Relaxed point defects in PaIr3B2 (P6/mmm)

Each is one defect in a periodic cell, named by the atoms that it adds and removes. Nearby atoms may have rearranged, and its site needn't be the most stable one. Unless it was free, the lattice is the bulk crystal's, which may come from another functional.

One interstitial H atom (B4HIr6Pa2), relaxed in LDA with the lattice free:
13
Lattice="2.678 -4.6317 0.0045 0.0139 9.2715 0.0096 0.0221 0.0063 6.4077" pbc="T T T"
B 0.114 3.255 0.073
Pa 2.666 4.612 0.142
B 0.034 6.086 0.056
Ir 1.35 6.958 1.584
Ir 1.34 2.301 1.671
Ir 0.018 4.632 1.738
Pa 2.664 4.615 3.168
B 2.632 -1.643 3.279
B 0.205 6.349 3.276
Ir 0.159 4.705 4.696
H 1.001 0.546 4.825
Ir 1.526 2.432 4.871
Ir 1.516 -2.263 5.049
